Relaxed crystal structures

Tb3Ni4As4 (Immm), relaxed in r2SCAN:
{"group": "Immm", "cell": {"a": 3.955, "b": 4.017, "c": 23.665}, "sites": [["Tb", "2a", 0, 0, 0], ["Tb", "4j", 0.5, 0, 0.3486], ["Ni", "4i", 0, 0, 0.2511], ["Ni", "4j", 0.5, 0, 0.0963], ["As", "4i", 0, 0, 0.4452], ["As", "4j", 0.5, 0, 0.1941]]}

Ca3Ni4As4 (Immm), relaxed in r2SCAN:
{"group": "Immm", "cell": {"a": 4.028, "b": 4.062, "c": 23.719}, "sites": [["Ca", "2a", 0, 0, 0], ["Ca", "4j", 0.5, 0, 0.1494], ["Ni", "4i", 0, 0, 0.2495], ["Ni", "4j", 0.5, 0, 0.4017], ["As", "4i", 0, 0, 0.4444], ["As", "4j", 0.5, 0, 0.3044]]}

Pr3Ni4As4 (Immm), relaxed in r2SCAN:
{"group": "Immm", "cell": {"a": 4.132, "b": 4.099, "c": 23.94}, "sites": [["Pr", "2a", 0, 0, 0], ["Pr", "4j", 0.5, 0, 0.3475], ["Ni", "4i", 0, 0, 0.2496], ["Ni", "4j", 0.5, 0, 0.0972], ["As", "4i", 0, 0, 0.4444], ["As", "4j", 0.5, 0, 0.1966]]}

Ca3Ni4Si4 (Immm), relaxed in r2SCAN:
{"group": "Immm", "cell": {"a": 3.974, "b": 4.139, "c": 22.847}, "sites": [["Ca", "2a", 0, 0, 0], ["Ca", "4j", 0.5, 0, 0.1479], ["Ni", "4i", 0, 0, 0.2476], ["Ni", "4j", 0.5, 0, 0.3991], ["Si", "4i", 0, 0, 0.4485], ["Si", "4j", 0.5, 0, 0.2986]]}
